Relaxed structures: P213 CoSi(100) on P4/nmm CaHBr(001)

4 cells of CoSi(100) on 5 of CaHBr(001), with [001] along [120]; the film is strained by −1.9% and −1.9% in the plane and +1.7% along its normal. The learned potential PET-MAD placed the film on the substrate, for up to three pairs of terminations. DFT then relaxed up to 6 Å on each side of the interface, with the rest of the substrate held and the rest of the film rigid, and the same atoms of each slab alone.

The interface (30 Br, 30 Ca, 48 Co, 30 H and 48 Si atoms), relaxed in r2SCAN+rVV10:
186
Lattice="3.8405 7.681 0 -7.681 3.8405 0 0 0 50.4" pbc="T T F"
Br -5.762 3.845 7.307
Br -1.922 3.845 7.307
Br 1.919 3.845 7.307
Br -1.922 7.685 7.307
Br 1.919 7.685 7.307
Ca -3.842 1.923 8.664
Ca -0.001 1.923 8.664
Ca -3.842 5.763 8.664
Ca -0.001 5.763 8.664
Ca -3.842 9.604 8.664
H -0.001 0.002 9.951
H -1.927 1.922 9.95
H -3.841 3.843 9.951
H -0.001 3.843 9.951
H -5.767 5.762 9.95
H -1.927 5.762 9.95
H 1.914 5.762 9.95
H -3.841 7.683 9.951
H -0.001 7.683 9.951
H -1.927 9.603 9.95
Ca -5.767 3.843 11.245
Ca -1.926 3.843 11.245
Ca 1.914 3.843 11.245
Ca -1.926 7.683 11.245
Ca 1.914 7.683 11.245
Br -3.841 1.92 12.545
Br 0 1.92 12.545
Br -3.84 5.761 12.545
Br 0 5.761 12.545
Br -3.841 9.601 12.545
Br -5.761 3.84 15.216
Br -1.92 3.841 15.216
Br 1.92 3.841 15.216
Br -1.92 7.681 15.216
Br 1.92 7.681 15.216
Ca -3.841 1.92 16.528
Ca 0 1.92 16.528
Ca -3.84 5.761 16.528
Ca 0 5.761 16.528
Ca -3.841 9.601 16.528
H 0 0 17.82
H -1.92 1.92 17.82
H -3.841 3.84 17.82
H 0 3.84 17.82
H -5.761 5.761 17.82
H -1.92 5.761 17.82
H 1.92 5.761 17.82
H -3.841 7.681 17.82
H 0 7.681 17.82
H -1.92 9.601 17.82
Ca -5.761 3.84 19.113
Ca -1.92 3.841 19.113
Ca 1.92 3.841 19.113
Ca -1.92 7.681 19.113
Ca 1.92 7.681 19.113
Br -3.841 1.92 20.425
Br 0 1.92 20.425
Br -3.84 5.761 20.425
Br 0 5.761 20.425
Br -3.841 9.601 20.425
Br -5.761 3.84 23.096
Br -1.92 3.841 23.096
Br 1.92 3.841 23.096
Br -1.92 7.681 23.096
Br 1.92 7.681 23.096
Ca -3.841 1.923 24.404
Ca 0.003 1.919 24.391
Ca -3.839 5.768 24.411
Ca 0.002 5.767 24.406
Ca -3.846 9.606 24.372
H -1.905 1.918 25.685
H -3.842 3.837 25.672
H 0.007 3.835 25.67
H -5.764 5.765 25.672
H -1.917 5.771 25.663
H 1.937 5.771 25.687
H -3.842 7.721 25.7
H -0.001 7.695 25.675
H -1.955 9.608 25.702
H -3.845 11.509 25.696
Ca -1.902 3.839 26.941
Ca -5.77 3.846 26.954
Ca 1.91 3.854 26.964
Ca -1.916 7.694 26.964
Ca 1.919 7.687 26.975
Br -3.849 1.933 28.245
Br -3.813 5.766 28.173
Br -0.021 5.778 28.217
Br 0.064 1.921 28.299
Br -3.944 9.635 28.456
Co -4.289 10.05 31.198
Si -0.118 4.049 31.3
Co -2.393 4.274 31.332
Si -3.95 5.966 31.315
Co -6.234 6.203 31.282
Si 1.816 7.886 31.281
Co -0.464 8.12 31.302
Si -2 9.804 31.331
Si -7.131 4.26 31.932
Si -1.371 6.176 31.918
Si -5.211 8.11 31.897
Si -3.285 2.329 31.951
Co -4.869 4.052 32.148
Co 0.894 5.971 32.147
Co -2.945 7.89 32.142
Co -1.029 2.131 32.157
Co 0.749 3.686 33.427
Co -3.096 5.61 33.441
Si -5.445 5.817 33.446
Co 2.676 7.51 33.406
Si 0.323 7.731 33.447
Co -1.173 9.445 33.446
Si -3.524 9.648 33.433
Si -1.597 3.895 33.459
Si -0.255 1.733 34.279
Co -2.528 1.9 34.333
Si -4.097 3.661 34.287
Co -6.373 3.825 34.328
Si 1.664 5.575 34.278
Co -0.608 5.748 34.335
Si -2.177 7.498 34.285
Co -4.451 7.669 34.329
Co -2.354 4.232 35.637
Co -6.195 6.152 35.633
Co -0.432 8.071 35.635
Co -4.275 9.992 35.629
Si -0.015 4.017 35.682
Si -3.858 5.94 35.683
Si 1.907 7.856 35.68
Si -1.937 9.779 35.684
Si -3.263 2.328 36.508
Si -7.103 4.248 36.508
Si -1.342 6.168 36.508
Si -5.183 8.088 36.508
Co -0.996 2.152 36.555
Co -4.836 4.072 36.555
Co 0.925 5.992 36.555
Co -2.916 7.912 36.555
Co 0.757 3.672 37.853
Si -1.586 3.885 37.902
Co -3.083 5.592 37.853
Si -5.426 5.805 37.902
Co 2.677 7.513 37.853
Si 0.335 7.726 37.902
Co -1.163 9.433 37.853
Si -3.506 9.646 37.902
Si -0.264 1.734 38.724
Si -4.104 3.654 38.724
Si 1.657 5.574 38.724
Si -2.184 7.494 38.724
Co -2.527 1.909 38.765
Co -6.368 3.829 38.765
Co -0.607 5.749 38.765
Co -4.447 7.669 38.765
Co -2.369 4.224 40.035
Co -6.209 6.144 40.035
Co -0.449 8.064 40.035
Co -4.289 9.985 40.035
Si -0.025 4.019 40.114
Si -3.866 5.94 40.114
Si 1.895 7.86 40.114
Si -1.946 9.78 40.114
Co -0.994 2.154 40.931
Si -3.259 2.326 40.949
Co -4.834 4.074 40.931
Si -7.1 4.246 40.949
Co 0.926 5.994 40.931
Si -1.339 6.166 40.949
Co -2.914 7.914 40.931
Si -5.179 8.086 40.949
Co 0.74 3.64 42.215
Co -3.1 5.561 42.215
Co 2.661 7.481 42.215
Co -1.18 9.401 42.215
Si -1.587 3.86 42.455
Si -5.428 5.78 42.455
Si 0.333 7.7 42.455
Si -3.507 9.62 42.455
Si -0.216 1.682 43.132
Co -2.498 1.921 43.062
Si -4.057 3.603 43.132
Co -6.339 3.841 43.062
Si 1.704 5.523 43.132
Co -0.578 5.762 43.062
Si -2.136 7.443 43.132
Co -4.418 7.682 43.062

The strained slab of P213 CoSi(100) alone (48 Co and 48 Si atoms), relaxed in r2SCAN+rVV10:
96
Lattice="3.8405 7.681 0 -7.681 3.8405 0 0 0 25.6" pbc="T T F"
Si -0.117 4.054 6.865
Co -2.399 4.291 6.906
Si -3.957 5.974 6.865
Co -6.239 6.211 6.906
Si 1.803 7.894 6.865
Co -0.478 8.132 6.906
Si -2.037 9.814 6.865
Co -4.319 10.052 6.906
Si -3.303 2.346 7.528
Si -7.143 4.267 7.528
Si -1.382 6.187 7.528
Si -5.223 8.107 7.528
Co -1.041 2.146 7.742
Co -4.881 4.066 7.742
Co 0.88 5.986 7.742
Co -2.961 7.906 7.742
Co 0.733 3.707 9.025
Si -1.608 3.915 9.039
Co -3.107 5.627 9.025
Si -5.448 5.835 9.039
Co 2.653 7.548 9.025
Si 0.313 7.756 9.039
Co -1.187 9.468 9.025
Si -3.528 9.676 9.039
Si -0.266 1.758 9.874
Co -2.538 1.925 9.93
Si -4.106 3.678 9.874
Co -6.379 3.846 9.93
Si 1.655 5.599 9.874
Co -0.618 5.766 9.93
Si -2.186 7.519 9.874
Co -4.458 7.686 9.93
Co -2.364 4.251 11.228
Co -6.205 6.171 11.228
Co -0.444 8.091 11.228
Co -4.284 10.011 11.228
Si -0.025 4.036 11.277
Si -3.865 5.957 11.277
Si 1.895 7.877 11.277
Si -1.945 9.797 11.277
Si -3.272 2.347 12.104
Si -7.113 4.267 12.104
Si -1.352 6.188 12.104
Si -5.192 8.108 12.104
Co -1.005 2.171 12.151
Co -4.846 4.092 12.151
Co 0.915 6.012 12.151
Co -2.925 7.932 12.151
Co 0.747 3.692 13.449
Co -3.093 5.612 13.449
Co 2.667 7.533 13.449
Co -1.173 9.453 13.449
Si -1.595 3.905 13.499
Si -5.436 5.825 13.499
Si 0.325 7.745 13.499
Si -3.516 9.666 13.499
Si -0.274 1.753 14.32
Si -4.114 3.674 14.32
Si 1.647 5.594 14.32
Si -2.194 7.514 14.32
Co -2.537 1.928 14.362
Co -6.378 3.849 14.362
Co -0.617 5.769 14.362
Co -4.457 7.689 14.362
Co -2.379 4.244 15.631
Co -6.219 6.164 15.631
Co -0.458 8.084 15.631
Co -4.299 10.004 15.631
Si -0.035 4.039 15.71
Si -3.876 5.96 15.71
Si 1.885 7.88 15.71
Si -1.955 9.8 15.71
Co -1.004 2.173 16.527
Si -3.269 2.345 16.545
Co -4.844 4.093 16.527
Si -7.109 4.266 16.545
Co 0.916 6.014 16.527
Si -1.349 6.186 16.545
Co -2.924 7.934 16.527
Si -5.189 8.106 16.545
Co 0.731 3.66 17.811
Co -3.11 5.581 17.811
Co 2.651 7.501 17.811
Co -1.19 9.421 17.811
Si -1.597 3.879 18.052
Si -5.437 5.8 18.052
Si 0.323 7.72 18.052
Si -3.517 9.64 18.052
Si -0.226 1.702 18.729
Co -2.508 1.941 18.659
Si -4.066 3.622 18.729
Co -6.348 3.861 18.659
Si 1.694 5.543 18.729
Co -0.588 5.781 18.659
Si -2.146 7.463 18.729
Co -4.428 7.702 18.659
